Relaxed structures: amorphous SiO2/HfO2 with an oxide layer of 75% Mo and 25% Ac

Each slab has the added oxide between SiO2 below and HfO2 above. Learned potentials melted, quenched and relaxed it. DFT then relaxed only its middle, for up to 12 steps.

A slab (Ac2Hf24Mo6O117Si24), relaxed in r2SCAN:
173
Lattice="10.5 0 0 0 10.5 0 0 0 31" pbc="T T F"
O 7.008 1.477 5.456
O 7.602 4.289 5.489
O 7.91 9.407 5.541
O 3.692 1.853 5.656
O 8.846 6.849 5.714
O 3.615 4.779 5.757
O 2.352 7.379 5.832
O 5.194 10.15 5.86
O 0.074 8.82 6.064
Si 6.789 10.482 6.1
Si 7.038 2.917 6.226
O 2.514 9.981 6.158
Si 9.007 8.393 6.267
Si 3.836 0.393 6.41
Si 3.943 3.288 6.411
Si 7.943 5.652 6.361
Si 2.973 6.073 6.579
Si 1.629 8.667 6.552
O 6.534 6.389 6.674
O 5.534 3.272 6.766
O 1.665 5.462 7.33
O 8.116 2.613 7.392
O 2.869 3.189 7.64
O 4.109 6.675 7.585
O 8.678 5.124 7.725
O 6.96 10.434 7.721
O 0.127 3.354 7.944
O 8.649 8.45 7.865
O 3.984 0.674 8.016
Si 5.672 6.67 8.005
Si 1.584 4.051 8.108
Si 9.042 3.619 8.24
O 1.655 8.47 8.179
Si 7.398 9.168 8.641
O 6.181 8.06 8.701
O 5.913 5.393 8.973
Si 3.518 0.286 9.565
O 1.997 4.407 9.656
O 8.829 3.803 9.839
Si 1.705 8.414 9.751
O 3.078 9.253 9.996
O 8.073 9.666 10.019
O 2.149 1.105 10.085
O 0.351 9.192 10.245
O 1.631 6.931 10.328
O 4.786 0.64 10.462
Si 5.99 5.38 10.592
Si 1.61 5.401 10.877
O 6.901 6.715 10.868
Si 9.392 9.445 10.938
O 4.533 5.65 11.167
O 6.521 4.017 11.309
O 0.208 4.785 11.32
Si 9.203 4.325 11.366
O 9.79 0.352 11.681
Mo 1.141 0.83 11.674
O 9.016 8.187 11.887
Si 5.231 0.632 12.043
O 6.676 1.413 11.989
Si 7.891 7.018 12.096
O 8.754 3.045 12.241
O 8.604 5.588 12.245
O 2.365 5.464 12.303
Si 7.136 2.9 12.355
O 5.525 9.579 12.45
O 1.283 2.273 12.585
O 1.884 10.143 12.589
Si 3.925 5.806 12.681
O 4.193 1.406 12.955
O 4.251 7.348 13.097
O 6.987 7.538 13.348
Si 5.458 8.342 13.502
O 4.35 4.753 13.768
O 6.776 3.205 13.92
Ac 3.155 2.871 14.493
O 7.314 0.701 14.966
O 5.575 8.77 15.019
Mo 6.813 2.254 15.528
Ac 7.81 8.811 15.64
O 1.155 1.857 15.694
O 8.969 2.696 15.69
O 5.139 1.937 15.784
O 9.634 6.964 16.181
O 9.586 10.483 16.263
O 6.305 4.278 16.368
Mo 10.134 1.634 16.517
O 2.924 4.016 17.04
O 7.307 2.237 17.498
O 7.633 7.406 17.71
Mo 9.599 6.857 17.915
Mo 6.825 3.939 18.005
O 8.264 4.899 18.122
O 2.521 1.608 18.247
O 10.284 1.943 18.278
O 0.271 5.622 18.368
O 10.298 8.409 18.382
O 4.96 2.655 18.482
Mo 3.119 3.152 18.521
O 5.638 5.655 18.506
O 5.415 8.504 18.508
Si 6.282 7.175 18.572
O 1.665 3.652 19.849
O 6.693 3.696 20.068
O 9.258 6.886 20.134
O 1.324 0.051 20.199
O 6.574 0.209 20.205
O 6.677 7.121 20.184
O 9.329 0.1 20.288
O 4.094 0.203 20.303
O 4.076 3.789 20.336
O 1.31 7.153 20.345
Hf 0.085 1.754 20.374
O 9.555 3.615 20.386
Hf 5.41 1.853 20.503
Hf 0.22 5.353 20.498
O 4.175 7.109 20.469
Hf 0.199 8.895 20.518
Hf 5.33 9.031 20.522
Hf 5.36 5.427 20.704
Hf 2.7 0.147 21.77
Hf 7.968 0.155 21.755
Hf 2.723 3.617 21.844
Hf 8.098 3.64 21.782
Hf 8.057 7.127 21.788
Hf 2.712 7.164 21.823
O 1.568 1.939 21.853
O 6.874 1.976 21.94
O 6.868 8.874 21.932
O 1.606 5.293 21.986
O 6.884 5.377 22.024
O 1.599 8.92 22.062
O 9.386 1.843 22.199
O 4.152 1.936 22.199
O 9.426 5.423 22.234
O 9.41 8.781 22.166
O 4.104 8.95 22.235
O 4.123 5.348 22.315
O 2.997 0.143 23.912
O 8.247 0.126 23.912
O 2.998 3.637 23.905
O 8.247 3.627 23.906
O 2.997 7.145 23.909
O 8.247 7.129 23.91
O 0.277 0.136 24.108
O 5.527 0.134 24.105
O 0.276 3.634 24.107
O 5.526 3.634 24.101
O 0.275 7.139 24.109
O 5.526 7.137 24.103
Hf 4.411 1.885 24.391
Hf 9.662 1.883 24.393
Hf 4.415 5.386 24.387
Hf 9.664 5.383 24.392
Hf 4.41 8.886 24.394
Hf 9.66 8.886 24.396
Hf 1.747 0.139 25.499
Hf 6.996 0.129 25.496
Hf 1.752 3.636 25.494
Hf 6.999 3.629 25.491
Hf 1.749 7.139 25.496
Hf 6.998 7.129 25.494
O 0.602 1.888 25.924
O 3.045 1.892 25.867
O 5.85 1.882 25.919
O 8.291 1.878 25.864
O 0.607 5.388 25.919
O 3.048 5.389 25.86
O 5.854 5.383 25.915
O 8.296 5.373 25.865
O 0.6 8.891 25.925
O 3.043 8.89 25.869
O 5.849 8.882 25.922
O 8.291 8.874 25.87

A slab (Ac2Hf24Mo6O117Si24), relaxed in r2SCAN:
173
Lattice="10.5 0 0 0 10.5 0 0 0 31" pbc="T T F"
O 9.705 2.914 5.432
O 0.666 5.363 5.35
O 2.442 7.147 5.72
O 4.953 0.424 5.791
O 10.183 0.298 5.859
O 7.594 1.298 5.87
O 0.193 8.203 5.957
O 2.316 9.972 5.957
Si 9.18 1.547 6.209
Si 10.303 4.247 6.166
O 4.221 5.457 6.199
Si 0.956 6.766 6.174
O 5.508 2.968 6.326
O 4.506 8.368 6.419
Si 0.749 9.684 6.422
Si 6.073 1.426 6.473
O 6.653 5.391 6.464
Si 3.874 9.891 6.494
O 9.153 5.271 6.625
Si 3.725 6.947 6.656
Si 5.353 4.503 6.843
O 0.578 3.699 7.487
Si 7.882 5.614 7.469
O 9.308 1.839 7.807
O 0.909 6.389 7.773
O 6.154 0.969 8.039
O 7.91 7.113 8.12
O 0.769 9.697 8.056
O 3.804 10.355 8.058
O 3.369 6.848 8.252
O 5.13 4.514 8.464
Si 10.492 2.656 8.583
O 7.689 4.542 8.69
Si 4.909 0.551 9.007
O 1.204 1.643 8.96
Si 2.011 6.292 8.959
Si 0.983 0.086 9.383
Si 6.316 4.747 9.551
O 4.387 1.923 9.695
O 2.25 4.829 9.682
Si 7.743 7.179 9.734
O 9.88 3.353 9.901
O 6.416 6.278 10.108
O 1.525 7.242 10.182
O 5.3 10.081 10.241
O 10.142 0.072 10.31
O 2.19 10.079 10.342
O 9.065 6.466 10.36
O 7.659 8.629 10.431
O 6.142 3.699 10.741
Si 4.944 2.651 11.038
Si 2.417 4.396 11.264
Si 10.01 3.408 11.518
O 3.677 3.463 11.614
O 1.087 3.653 11.808
Si 1.62 7.039 11.793
Si 5.262 10.434 11.838
Si 10.009 0.418 11.896
O 5.602 1.523 12.001
Si 9.215 6.254 11.959
Si 2.281 9.907 11.964
O 9.569 1.968 12.13
O 2.596 5.784 12.094
Si 7.756 8.814 12.059
O 9.133 4.631 12.177
O 0.171 6.74 12.438
O 3.76 10.334 12.427
O 2.181 8.374 12.453
O 6.328 9.431 12.549
O 8.908 9.88 12.47
O 0.987 0.202 12.564
O 8.126 7.301 12.635
O 6.42 3.671 14.7
O 2.599 0.442 14.953
O 8.999 9.393 15.765
O 5.787 10.331 15.754
O 0.263 1.559 15.936
Mo 1.69 0.639 16.358
Mo 6.273 3.825 16.363
O 4.498 3.569 16.836
O 6.819 5.483 16.808
O 7.416 2.708 17.112
O 0.101 7.361 17.118
Mo 5.157 9.62 17.148
O 5.326 7.789 17.206
O 0.925 9.717 17.206
O 1.089 4.082 17.29
Mo 9.509 8.901 17.278
O 3.444 10.035 17.382
O 2.21 1.75 17.819
O 8.144 7.874 17.936
Ac 9.692 2.463 18.045
Hf 2.949 3.644 18.069
Hf 0.556 5.794 18.17
Hf 6.556 6.772 18.377
O 9.228 10.294 18.451
O 6.005 10.197 18.583
O 9.371 4.894 18.697
O 2.528 5.532 18.789
O 5.682 4.892 19.133
Ac 2.295 10.399 19.742
O 3.247 3.364 20.034
O 0.178 1.212 20.139
O 5.514 7.139 20.11
O 4.352 1.127 20.199
O 0.542 6.32 20.253
O 0.21 8.796 20.316
O 7.548 1.121 20.362
O 7.706 6.288 20.355
O 0.527 3.79 20.451
O 7.581 9.079 20.48
O 7.567 3.896 20.651
O 4.027 9.064 20.72
Hf 5.796 10.313 20.717
Hf 9.161 10.392 20.662
Hf 2.232 5.051 20.816
Hf 9.363 5.058 20.794
Mo 6.046 5.157 20.858
O 4.168 5.496 21.258
Hf 3.952 2.317 21.791
Mo 0.591 7.856 21.823
O 2.255 1.275 21.914
Hf 0.527 2.34 21.927
Hf 4.357 7.506 21.87
Hf 7.658 7.748 21.94
Hf 7.505 2.337 21.982
O 2.213 6.817 21.978
O 9.266 1.241 22.244
O 5.695 3.751 22.204
O 9.533 6.646 22.165
O 5.774 1.215 22.253
O 1.725 9.158 22.332
O 2.261 3.788 22.431
O 9.338 3.796 22.414
O 6.157 6.367 22.377
O 5.898 8.945 22.404
O 9.352 9.082 22.38
O 0.543 7.885 24.039
O 4.038 7.883 24.05
O 7.537 7.886 24.043
O 0.535 2.635 24.057
O 4.038 2.632 24.052
O 7.536 2.636 24.052
O 0.543 5.16 24.241
O 4.04 5.16 24.242
O 7.541 5.163 24.24
O 0.541 10.415 24.236
O 4.042 10.411 24.249
O 7.539 10.413 24.243
Hf 2.291 4.044 24.536
Hf 5.791 4.046 24.531
Hf 9.289 4.048 24.537
Hf 2.29 9.297 24.528
Hf 5.791 9.298 24.533
Hf 9.29 9.3 24.522
Hf 0.539 1.379 25.637
Hf 4.041 1.383 25.638
Hf 7.54 1.384 25.636
Hf 0.543 6.637 25.625
Hf 4.042 6.63 25.632
Hf 7.542 6.635 25.628
O 2.29 2.676 26.012
O 5.788 2.677 26.007
O 9.284 2.68 26.014
O 2.285 7.929 26.003
O 5.794 7.926 26.005
O 9.292 7.931 25.993
O 2.287 0.234 26.056
O 5.793 0.234 26.064
O 9.293 0.236 26.053
O 2.293 5.486 26.057
O 5.792 5.484 26.056
O 9.292 5.491 26.055

A slab (Ac2Hf24Mo6O117Si24), relaxed in r2SCAN:
173
Lattice="10.5 0 0 0 10.5 0 0 0 31" pbc="T T F"
O 9.567 7.525 5.276
O 6.724 8.22 5.254
O 1.742 6.793 5.731
O 4.538 7.1 5.775
Si 8.147 7.855 6.044
Si 5.357 8.448 6.193
Si 0.199 6.823 6.254
O 7.968 3.675 6.424
O 10.166 5.298 6.503
Si 3.17 6.574 6.504
O 4.016 9.436 6.535
O 6.979 1.038 6.716
O 5.403 3.307 6.704
O 3.407 5.007 6.755
O 8.493 9.266 6.826
O 7.877 6.436 6.888
Si 6.842 2.643 7.052
Si 8.683 5.002 7.11
O 6.141 8.973 7.55
Si 7.304 10.127 7.537
Si 4.506 4.257 7.671
O 0.11 7.643 7.656
O 3.148 7.397 7.908
Si 3.329 9.028 7.983
O 1.824 9.548 8.233
O 5.345 5.358 8.584
O 6.963 2.756 8.662
O 3.683 3.305 8.682
O 8.854 4.557 8.683
Si 0.592 8.653 8.82
O 7.638 0.006 9.064
O 9.391 1.949 9.309
O 4.172 9.455 9.299
O 10.077 9.801 9.303
Si 8.346 3.204 9.389
Si 9.021 0.423 9.778
O 1.202 7.81 10.082
Si 3.252 3.58 10.193
Si 5.309 5.844 10.207
O 6.872 6.602 10.182
O 3.75 5.074 10.545
O 1.648 3.442 10.58
O 9.534 6.674 10.561
O 4.546 7.257 10.777
Si 4.347 8.869 10.784
O 8.041 3.578 10.901
O 3.981 2.471 11.143
Si 8.064 6.935 11.211
Si 0.461 6.977 11.25
O 8.751 0.435 11.373
O 5.552 9.627 11.536
O 5.814 4.877 11.628
O 1.264 5.674 11.814
O 8.139 8.432 11.809
O 3.076 9.147 11.818
Si 1.22 4.059 12.03
Si 7.335 4.431 12.046
O 8.052 5.833 12.423
Si 8.411 9.854 12.529
O 0.363 7.809 12.616
Si 3.573 2.432 12.704
O 10.368 3.567 12.747
O 2.684 1.119 12.973
O 2.573 3.742 12.981
Si 5.741 9.327 13.152
Si 2.988 10.047 13.192
O 7.492 3.474 13.341
Ac 4.113 6.123 13.3
O 5.697 7.761 13.426
O 9.681 9.897 13.528
O 7.112 10.157 13.464
O 4.914 2.588 13.585
Si 0.293 8.786 13.882
O 4.438 9.981 13.917
O 1.769 9.436 14.053
Mo 9.44 3.387 14.488
Mo 6.136 3.208 14.921
O 5.641 4.858 14.998
O 10.422 2.193 15.175
O 9.887 4.823 15.232
O 10.334 7.994 15.221
O 7.841 2.963 15.589
O 3.49 7.091 15.574
O 2.159 3.94 16.139
O 5.361 2.391 16.242
Mo 9.515 8.625 16.84
O 1.846 9.065 16.754
O 9.563 10.363 16.77
O 7.916 8.106 16.966
Mo 2.74 7.616 17.069
O 3.51 1.06 17.505
O 1.745 6.171 17.678
Mo 1.942 4.278 17.78
O 6.043 10.476 17.83
Ac 1.182 0.677 18.041
Mo 5.203 1.404 18.074
O 0.535 3.268 18.265
O 3.864 8.03 18.329
O 3.448 3.639 18.449
O 10.378 8.257 18.355
O 6.555 2.645 18.482
O 4.71 1.492 19.895
O 8.977 1.901 20.13
O 1.537 9.854 20.06
O 1.776 1.939 20.188
O 8.865 4.414 20.217
O 1.797 4.511 20.242
Hf 7.242 3.153 20.315
O 5.439 7.015 20.254
O 8.751 7.149 20.268
O 1.865 7.322 20.315
O 8.764 9.639 20.297
O 5.327 4.111 20.428
O 5.378 9.51 20.363
Hf 3.734 8.197 20.547
Hf 0.004 8.331 20.537
Hf 3.492 3.145 20.617
Hf 0.055 3.154 20.587
Hf 7.089 8.294 20.712
O 6.93 1.608 21.611
Hf 8.797 0.528 21.716
Hf 5.231 0.446 21.751
Hf 1.766 0.502 21.758
Hf 5.387 5.642 21.784
Hf 1.824 5.849 21.79
Hf 8.812 5.755 21.779
O 0.066 1.665 22.03
O 3.656 6.844 22.026
O 0.054 6.894 22.01
O 3.543 1.656 22.052
O 3.471 9.579 22.12
O 7.146 4.346 22.179
O 0.068 4.376 22.218
O 3.502 4.375 22.236
O 7.073 6.889 22.158
O 0.066 9.614 22.2
O 7.071 9.642 22.269
O 1.802 0.254 23.897
O 5.313 0.256 23.894
O 8.807 0.261 23.894
O 1.81 5.504 23.889
O 5.305 5.506 23.892
O 8.806 5.509 23.889
O 1.808 2.974 24.085
O 5.306 2.977 24.082
O 8.807 2.982 24.089
O 1.805 8.227 24.087
O 5.306 8.228 24.091
O 8.806 8.232 24.085
Hf 0.058 4.093 24.372
Hf 3.557 4.093 24.372
Hf 7.056 4.095 24.372
Hf 0.056 9.346 24.378
Hf 3.556 9.341 24.377
Hf 7.056 9.347 24.379
Hf 1.806 1.508 25.48
Hf 5.307 1.509 25.476
Hf 8.806 1.508 25.481
Hf 1.805 6.754 25.475
Hf 5.305 6.756 25.478
Hf 8.805 6.759 25.474
O 3.558 0.212 25.847
O 0.058 5.463 25.843
O 3.556 5.46 25.847
O 7.055 5.463 25.846
O 0.053 0.213 25.855
O 7.06 0.214 25.854
O 0.057 2.656 25.904
O 3.557 2.654 25.902
O 7.054 2.657 25.901
O 0.054 7.904 25.902
O 3.553 7.902 25.905
O 7.056 7.905 25.904

A slab (Ac2Hf24Mo6O117Si24), relaxed in r2SCAN:
173
Lattice="10.5 0 0 0 10.5 0 0 0 31" pbc="T T F"
O 8.241 4.316 5.401
O 5.349 4.508 5.533
O 0.232 5.026 5.52
O 10.277 2.437 5.922
O 2.716 5.594 5.934
O 0.695 7.567 5.99
Si 9.689 3.949 6.106
Si 6.854 4.629 6.215
O 0.072 10.287 6.169
Si 1.188 6.043 6.338
O 2.595 9.152 6.349
O 8.18 1.117 6.362
Si 3.985 4.705 6.459
O 5.634 1.477 6.582
Si 9.772 1.103 6.72
O 3.477 3.138 6.697
O 6.851 6.189 6.725
Si 0.996 9.025 6.657
O 5.046 8.304 7.162
Si 7.044 1.832 7.277
Si 4.295 1.884 7.394
O 6.988 3.467 7.367
Si 3.743 9.258 7.498
O 3.729 0.395 7.712
O 9.613 4.097 7.733
O 4.532 5.652 7.709
Si 5.669 6.847 7.664
O 0.929 5.877 7.948
O 0.747 9.041 8.268
O 9.845 1.242 8.372
O 7.288 1.22 8.773
O 4.702 2.615 8.779
Si 10.188 5.199 8.772
O 3.22 8.6 8.891
O 8.946 6.193 9.056
O 6.398 7.083 9.089
Si 1.729 8.788 9.519
Si 8.722 1.269 9.559
O 2.505 3.962 9.759
Si 7.559 6.239 9.894
Si 3.882 3.155 10.044
O 0.123 4.583 10.216
O 7.223 4.704 10.345
O 1.171 7.492 10.299
O 8.738 2.597 10.504
O 8.956 0.036 10.564
O 1.788 9.995 10.597
O 3.557 1.791 10.863
Si 1.51 4.311 11.023
O 4.581 4.194 11.096
O 7.754 7.079 11.229
Si 7.767 3.542 11.37
O 1.777 5.633 11.945
Si 1.146 7.125 11.883
O 6.461 2.709 11.978
O 1.651 3.042 12.071
Si 1.637 9.881 12.217
Si 9.095 10.44 12.196
Si 2.896 2.003 12.332
O 10.128 7.148 12.432
Si 5.215 3.659 12.485
Si 8.554 7.516 12.535
O 1.975 8.33 12.631
O 8.269 9.098 12.646
O 0.126 10.194 12.587
O 8.343 4.274 12.721
O 2.564 0.529 12.911
O 8.435 1.13 12.989
O 4.154 2.632 13.209
O 5.862 4.843 13.369
Si 7.422 5.082 13.834
O 7.942 6.638 13.77
O 5.807 8.621 14.132
Ac 6.511 0.616 14.17
O 3.041 4.811 14.637
O 8.985 8.77 15.219
O 0.15 0.449 15.351
O 7.594 4.787 15.394
O 5.96 2.671 15.562
O 3.667 7.434 15.579
O 0.881 6.364 15.734
Mo 5.24 8.421 15.774
Mo 2.604 5.891 15.878
O 0.945 3.196 16.008
O 5.224 10.165 16.099
O 7.995 0.594 16.259
Mo 9.492 10.12 16.273
O 2.231 9.824 16.387
Ac 8.993 6.702 16.496
O 6.549 7.625 16.642
O 8.689 3.116 16.856
Mo 6.829 3.32 16.913
Mo 10.491 3.15 17.375
O 3.052 5.219 17.414
O 6.072 4.726 17.726
O 9.91 8.826 17.705
O 10.272 4.94 17.834
O 3.708 1.191 17.921
O 10.392 1.379 17.886
O 4.181 8.726 17.945
Mo 2.948 10.081 17.888
O 6.439 2.191 18.23
O 1.519 9.973 19.181
O 1.063 3.262 19.258
O 9.025 6.753 19.489
O 6.305 6.874 19.527
O 6.36 10.14 19.537
O 4.18 3.294 19.628
Hf 5.02 5.2 19.567
O 1.033 6.762 19.601
Hf 5.085 1.381 19.671
O 9.094 3.22 19.666
O 3.787 6.772 19.666
Hf 10.321 8.452 19.721
O 9.288 10.299 19.835
Hf 10.415 5.064 19.892
Hf 5.131 8.476 19.948
O 3.919 10.226 19.912
Hf 10.313 1.558 19.95
O 6.582 4.795 20.839
O 6.611 1.656 21.034
Hf 2.674 3.26 21.045
Hf 7.7 6.767 21.046
Hf 2.424 6.75 21.129
Hf 7.697 10.226 21.085
O 1.395 1.481 21.171
Hf 7.804 3.259 21.199
Hf 2.437 10.192 21.206
O 1.382 4.888 21.288
O 1.257 8.564 21.313
O 6.573 8.497 21.443
O 3.889 5.011 21.522
O 9.065 8.414 21.479
O 9.101 1.548 21.638
O 3.9 1.581 21.561
O 9.09 5.061 21.564
O 3.815 8.443 21.609
O 2.709 3.259 23.235
O 7.958 3.253 23.236
O 2.708 6.754 23.235
O 7.957 6.757 23.235
O 2.707 10.253 23.234
O 7.957 10.255 23.236
O 5.237 3.254 23.433
O 10.488 3.254 23.431
O 5.236 6.756 23.43
O 10.486 6.75 23.432
O 5.237 10.255 23.432
O 10.484 10.253 23.432
Hf 4.125 1.504 23.716
Hf 9.373 1.504 23.718
Hf 4.123 5.005 23.718
Hf 9.373 5.002 23.718
Hf 4.123 8.505 23.717
Hf 9.372 8.501 23.717
Hf 1.461 3.253 24.821
Hf 6.71 3.254 24.822
Hf 1.46 6.751 24.821
Hf 6.709 6.755 24.82
Hf 1.459 10.252 24.819
Hf 6.711 10.254 24.823
O 0.315 1.504 25.244
O 2.757 1.506 25.187
O 5.565 1.504 25.247
O 8.007 1.507 25.193
O 0.314 5.002 25.248
O 2.756 5.007 25.194
O 5.563 5.006 25.245
O 8.004 5.005 25.19
O 0.316 8.502 25.242
O 2.757 8.504 25.192
O 5.566 8.507 25.244
O 8.008 8.504 25.194

A slab (Ac2Hf24Mo6O117Si24), relaxed in r2SCAN:
173
Lattice="10.5 0 0 0 10.5 0 0 0 31" pbc="T T F"
O 6.974 1.133 5.414
O 1.548 0.157 5.638
O 4.211 0.313 5.594
O 9.504 0.503 5.604
O 8.792 3.213 5.604
Si 8.408 1.641 6.002
O 10.424 8.464 6.131
Si 5.689 0.572 6.264
Si 2.854 0.858 6.31
O 9.564 5.928 6.252
Si 0.152 10.073 6.297
O 3.076 2.492 6.385
Si 8.686 4.574 6.549
O 7.142 5.053 6.53
O 6.045 9.573 6.759
Si 9.586 7.378 7.029
O 4.683 4.481 7.147
O 8.088 7.968 7.128
O 5.433 1.809 7.301
Si 4.251 2.934 7.447
O 8.391 1.663 7.637
Si 5.97 5.375 7.594
O 5.741 6.997 7.673
Si 6.633 8.383 7.671
O 2.651 0.529 7.92
O 0.215 10.229 7.933
O 0.504 2.255 7.975
O 9.149 4.119 8.043
Si 9.465 2.589 8.439
Si 1.196 0.878 8.554
O 10.138 7.206 8.562
O 3.826 2.789 8.986
O 6.43 4.784 9.03
O 6.766 9.087 9.113
O 9.376 2.265 10.009
O 1.263 1.087 10.143
Si 9.935 6.867 10.151
Si 3.467 3.417 10.41
O 2.072 4.212 10.403
O 10.203 5.277 10.46
Si 6.13 4.49 10.6
Si 6.365 9.463 10.62
O 5.076 10.457 10.647
O 8.467 7.285 10.659
O 4.535 4.546 10.822
Si 0.057 1.763 11.013
O 6.624 3.039 11.185
O 0.48 7.636 11.172
O 7.63 10.207 11.309
O 3.529 2.149 11.401
Si 0.823 4.539 11.372
O 6.127 8.106 11.465
O 6.796 5.551 11.555
Si 4.327 0.809 11.814
Si 7.323 7.043 11.825
O 10.06 0.53 11.88
O 0.422 3.057 11.913
Si 8.598 0.232 12.464
O 3.279 10.352 12.532
O 1.181 5.552 12.602
Si 1.028 7.169 12.64
Si 6.649 2.384 12.67
O 5.474 1.29 12.854
O 8.035 1.644 12.991
O 2.421 7.907 12.972
O 7.786 7.102 13.332
Si 2.609 9.398 13.614
O 8.876 9.685 13.658
O 6.483 3.46 13.884
O 0.009 7.616 13.902
O 1.098 9.963 13.891
O 9.506 4.116 14.093
Si 10.256 9.207 14.332
O 3.423 9.386 14.99
O 9.795 1.385 15.308
Mo 10.145 3.154 15.39
O 1.354 3.468 15.441
Ac 8.436 6.241 15.373
O 4.256 2.817 15.538
Mo 5.888 3.43 15.65
O 6.11 5.128 15.939
O 10.045 9.357 15.959
O 1.689 0.528 16.505
O 7.032 2.436 16.585
O 9.149 4.091 16.653
Hf 3.042 9.39 16.907
Mo 10.424 0.331 17.117
O 7.353 7.592 17.175
O 1.957 7.754 17.152
O 4.815 8.433 17.167
O 10.097 6.709 17.316
O 0.057 2.207 17.532
Ac 2.64 2.702 17.498
O 5.002 3.495 17.878
O 8.812 0.602 18.069
O 1.674 5.048 18.107
O 3.863 0.19 18.222
Hf 8.487 2.827 18.186
Mo 1.035 6.64 18.328
Mo 6.145 8.123 18.294
O 4.971 6.26 18.458
O 7.272 4.571 18.604
O 0.695 9.985 18.553
O 6.679 9.792 18.739
Mo 5.335 4.709 19.132
O 9.488 3.762 19.631
O 7.083 2.021 19.715
O 2.093 7.427 19.696
O 7.04 7.099 19.776
O 2.717 1.779 19.899
O 10.052 6.504 19.902
O 4.884 8.528 20.008
Hf 4.746 0.13 20.057
O 3.87 4.257 20.142
Hf 8.167 0.238 20.199
O 10.046 1.2 20.279
Hf 8.309 5.391 20.271
Hf 1.358 0.271 20.441
O 6.259 4.623 20.833
O 8.716 9.025 20.929
O 3.233 9.974 21.118
O 6.398 10.129 21.235
O 1.229 3.991 21.408
Hf 2.988 7.933 21.426
Hf 10.1 2.887 21.506
Hf 2.886 2.984 21.505
Hf 6.517 8.092 21.488
O 0.971 9.182 21.487
Hf 6.739 2.805 21.611
Hf 10.161 7.704 21.558
O 4.853 1.881 21.748
O 8.446 4.054 21.852
O 8.271 1.459 22.017
O 8.259 6.737 22.003
O 4.8 7.055 22.048
O 1.356 1.531 22.073
O 1.418 6.757 22.118
O 3.069 2.745 23.68
O 6.58 2.743 23.683
O 10.076 2.744 23.683
O 3.072 7.992 23.675
O 6.58 7.992 23.677
O 10.075 7.993 23.676
O 3.071 0.215 23.875
O 6.576 0.215 23.872
O 10.073 0.216 23.877
O 3.075 5.464 23.875
O 6.573 5.463 23.871
O 10.072 5.463 23.875
Hf 1.322 1.331 24.166
Hf 4.823 1.329 24.159
Hf 8.325 1.333 24.164
Hf 1.322 6.579 24.157
Hf 4.824 6.579 24.16
Hf 8.323 6.581 24.158
Hf 3.072 3.993 25.267
Hf 6.573 3.995 25.266
Hf 10.072 3.994 25.269
Hf 3.072 9.24 25.262
Hf 6.575 9.244 25.262
Hf 10.073 9.241 25.263
O 1.325 2.697 25.642
O 4.82 2.698 25.631
O 8.328 2.698 25.641
O 1.325 7.944 25.632
O 4.824 7.947 25.63
O 8.326 7.947 25.633
O 1.322 5.14 25.69
O 4.825 5.141 25.692
O 8.319 5.142 25.689
O 1.322 10.386 25.692
O 4.824 10.388 25.684
O 8.323 10.39 25.691
